Relaxed structures from a DFT study of the Pt adatom on Si-terminated I4/mmm Pt2Si(001)

They can include metastable forms and reference structures, such as a clean host or a free molecule. Learned potentials proposed many of the starting structures, and made any amorphous part.

The clean face (6 Pt and 4 Si atoms), relaxed in r2SCAN with the first 4 atoms held:
10
Lattice="3.9438 0 0 0 3.9438 0 0 0 24" pbc="T T F"
Si 1.972 1.972 6.5
Pt 1.972 0 7.99
Pt 0 1.972 7.99
Si 0 0 9.48
Pt 1.972 0 10.988
Pt 0 1.972 10.988
Si 1.972 1.972 12.48
Pt 1.972 0 13.992
Pt 0 1.972 13.992
Si 0 0 15.382

A slab (48 Pt and 32 Si atoms), relaxed in r2SCAN with the first 32 atoms held:
80
Lattice="7.8876 -7.8876 0 7.8876 7.8876 0 0 0 24" pbc="T T F"
Si 5.916 -5.916 6.5
Si 1.972 -1.972 6.5
Si 5.916 -1.972 6.5
Si 9.86 -1.972 6.5
Si 1.972 1.972 6.5
Si 5.916 1.972 6.5
Si 9.86 1.972 6.5
Si 5.916 5.916 6.5
Pt 7.888 -5.916 7.99
Pt 5.916 -3.944 7.99
Pt 9.86 -3.944 7.99
Pt 3.944 -1.972 7.99
Pt 7.888 -1.972 7.99
Pt 11.831 -1.972 7.99
Pt 1.972 0 7.99
Pt 5.916 0 7.99
Pt 9.86 0 7.99
Pt 13.803 0 7.99
Pt 3.944 1.972 7.99
Pt 7.888 1.972 7.99
Pt 11.831 1.972 7.99
Pt 5.916 3.944 7.99
Pt 9.86 3.944 7.99
Pt 7.888 5.916 7.99
Si 3.944 -3.944 9.48
Si 7.888 -3.944 9.48
Si 0 0 9.48
Si 3.944 0 9.48
Si 7.888 0 9.48
Si 11.831 0 9.48
Si 3.944 3.944 9.48
Si 7.888 3.944 9.48
Pt 7.888 -5.916 10.989
Pt 5.916 -3.944 10.989
Pt 9.86 -3.944 10.989
Pt 3.944 -1.972 10.989
Pt 7.888 -1.972 10.989
Pt 11.831 -1.972 10.989
Pt 1.972 0 10.989
Pt 5.916 0 10.989
Pt 9.86 0 10.989
Pt 13.803 0 10.989
Pt 3.944 1.972 10.989
Pt 7.888 1.972 10.989
Pt 11.831 1.972 10.989
Pt 5.916 3.944 10.989
Pt 9.86 3.944 10.989
Pt 7.888 5.916 10.989
Si 5.916 -5.916 12.483
Si 1.972 -1.972 12.483
Si 5.916 -1.972 12.483
Si 9.86 -1.972 12.483
Si 1.972 1.972 12.483
Si 5.916 1.972 12.483
Si 9.86 1.972 12.483
Si 5.916 5.916 12.483
Pt 7.888 -5.916 13.993
Pt 5.916 -3.944 13.993
Pt 9.86 -3.944 13.993
Pt 3.944 -1.972 13.993
Pt 7.888 -1.972 13.993
Pt 11.831 -1.972 13.993
Pt 1.972 0 13.993
Pt 5.916 0 13.993
Pt 9.86 0 13.993
Pt 13.803 0 13.993
Pt 3.944 1.972 13.993
Pt 7.888 1.972 13.993
Pt 11.831 1.972 13.993
Pt 5.916 3.944 13.993
Pt 9.86 3.944 13.993
Pt 7.888 5.916 13.993
Si 3.944 -3.944 15.383
Si 7.888 -3.944 15.383
Si 0 0 15.383
Si 3.944 0 15.383
Si 7.888 0 15.383
Si 11.831 0 15.383
Si 3.944 3.944 15.383
Si 7.888 3.944 15.383

A slab (49 Pt and 32 Si atoms), relaxed in r2SCAN with the first 32 atoms held:
81
Lattice="7.8876 -7.8876 0 7.8876 7.8876 0 0 0 24" pbc="T T F"
Si 5.916 -5.916 6.5
Si 1.972 -1.972 6.5
Si 5.916 -1.972 6.5
Si 9.86 -1.972 6.5
Si 1.972 1.972 6.5
Si 5.916 1.972 6.5
Si 9.86 1.972 6.5
Si 5.916 5.916 6.5
Pt 7.888 -5.916 7.99
Pt 5.916 -3.944 7.99
Pt 9.86 -3.944 7.99
Pt 3.944 -1.972 7.99
Pt 7.888 -1.972 7.99
Pt 11.831 -1.972 7.99
Pt 1.972 0 7.99
Pt 5.916 0 7.99
Pt 9.86 0 7.99
Pt 13.803 0 7.99
Pt 3.944 1.972 7.99
Pt 7.888 1.972 7.99
Pt 11.831 1.972 7.99
Pt 5.916 3.944 7.99
Pt 9.86 3.944 7.99
Pt 7.888 5.916 7.99
Si 3.944 -3.944 9.48
Si 7.888 -3.944 9.48
Si 0 0 9.48
Si 3.944 0 9.48
Si 7.888 0 9.48
Si 11.831 0 9.48
Si 3.944 3.944 9.48
Si 7.888 3.944 9.48
Pt 7.915 -5.916 10.93
Pt 5.916 -3.917 10.93
Pt 13.803 -0.027 10.93
Pt 11.805 1.972 10.93
Pt 9.865 -3.936 11.016
Pt 3.936 -1.966 11.016
Pt 7.895 -1.966 11.017
Pt 11.824 -1.978 11.017
Pt 1.978 -0.008 11.017
Pt 5.916 0.01 10.996
Pt 9.854 -0.008 11.016
Pt 3.954 1.972 10.996
Pt 7.878 1.972 10.996
Pt 5.916 3.934 10.996
Pt 9.854 3.951 11.017
Pt 7.895 5.91 11.017
Si 5.916 -5.916 12.306
Si 1.972 -1.972 12.548
Si 9.86 -1.972 12.548
Si 5.916 -1.925 12.486
Si 2.019 1.972 12.486
Si 5.916 1.972 12.52
Si 9.812 1.972 12.486
Si 5.916 5.868 12.486
Pt 7.892 -5.916 13.812
Pt 5.916 -3.939 13.812
Pt 13.803 -0.004 13.812
Pt 11.827 1.972 13.812
Pt 5.916 -0.005 14.031
Pt 3.938 1.972 14.031
Pt 7.893 1.972 14.031
Pt 5.916 3.949 14.031
Pt 9.823 -3.95 14.069
Pt 3.95 -2.009 14.069
Pt 7.882 -2.008 14.069
Pt 11.837 -1.935 14.069
Pt 1.935 0.006 14.069
Pt 9.896 0.006 14.069
Pt 9.896 3.938 14.069
Pt 7.882 5.952 14.069
Si 7.729 -7.729 15.425
Si 4.102 -4.102 15.424
Si 7.73 -4.102 15.424
Si 11.814 -3.926 15.395
Si 3.926 -0.018 15.395
Si 7.905 -0.017 15.395
Si 11.99 0.158 15.424
Si 7.905 3.961 15.395
Pt 5.916 -5.915 15.867

A slab (49 Pt and 32 Si atoms), relaxed in r2SCAN with the first 32 atoms held:
81
Lattice="7.8876 -7.8876 0 7.8876 7.8876 0 0 0 24" pbc="T T F"
Si 5.916 -5.916 6.5
Si 1.972 -1.972 6.5
Si 5.916 -1.972 6.5
Si 9.86 -1.972 6.5
Si 1.972 1.972 6.5
Si 5.916 1.972 6.5
Si 9.86 1.972 6.5
Si 5.916 5.916 6.5
Pt 7.888 -5.916 7.99
Pt 5.916 -3.944 7.99
Pt 9.86 -3.944 7.99
Pt 3.944 -1.972 7.99
Pt 7.888 -1.972 7.99
Pt 11.831 -1.972 7.99
Pt 1.972 0 7.99
Pt 5.916 0 7.99
Pt 9.86 0 7.99
Pt 13.803 0 7.99
Pt 3.944 1.972 7.99
Pt 7.888 1.972 7.99
Pt 11.831 1.972 7.99
Pt 5.916 3.944 7.99
Pt 9.86 3.944 7.99
Pt 7.888 5.916 7.99
Si 3.944 -3.944 9.48
Si 7.888 -3.944 9.48
Si 0 0 9.48
Si 3.944 0 9.48
Si 7.888 0 9.48
Si 11.831 0 9.48
Si 3.944 3.944 9.48
Si 7.888 3.944 9.48
Pt 7.887 -5.916 10.947
Pt 5.91 -3.938 10.986
Pt 9.865 -3.938 10.986
Pt 3.944 -1.972 10.999
Pt 7.888 -1.973 11.008
Pt 11.831 -1.972 10.999
Pt 1.977 -0.006 10.986
Pt 5.918 0 10.992
Pt 9.857 0 10.992
Pt 13.798 -0.006 10.986
Pt 3.959 1.972 10.981
Pt 7.888 1.972 10.993
Pt 11.816 1.972 10.981
Pt 5.918 3.944 10.992
Pt 9.857 3.944 10.992
Pt 7.888 5.917 11.008
Si 1.998 1.972 12.447
Si 13.777 1.972 12.447
Si 5.932 -1.967 12.497
Si 9.843 -1.967 12.497
Si 5.932 1.972 12.492
Si 9.843 1.972 12.492
Si 5.932 5.911 12.497
Si 9.843 5.91 12.497
Pt 7.887 -5.916 13.828
Pt 5.919 -3.952 13.974
Pt 9.855 -3.952 13.975
Pt 3.943 -1.972 13.983
Pt 11.831 -1.972 13.983
Pt 1.968 0.008 13.975
Pt 5.922 -0.008 14.001
Pt 9.852 -0.008 14.001
Pt 13.806 0.008 13.974
Pt 3.953 1.972 13.975
Pt 7.887 1.972 14.02
Pt 11.822 1.972 13.975
Pt 5.922 3.952 14.001
Pt 9.852 3.952 14.001
Pt 7.887 -2.018 14.069
Pt 7.887 5.962 14.069
Si 7.887 -7.754 15.42
Si 7.887 -4.078 15.42
Si 3.96 -3.948 15.364
Si 11.814 -3.948 15.364
Si 3.926 0.004 15.364
Si 7.887 -0.02 15.391
Si 11.848 0.004 15.364
Si 7.887 3.964 15.391
Pt 7.884 -5.916 16.744
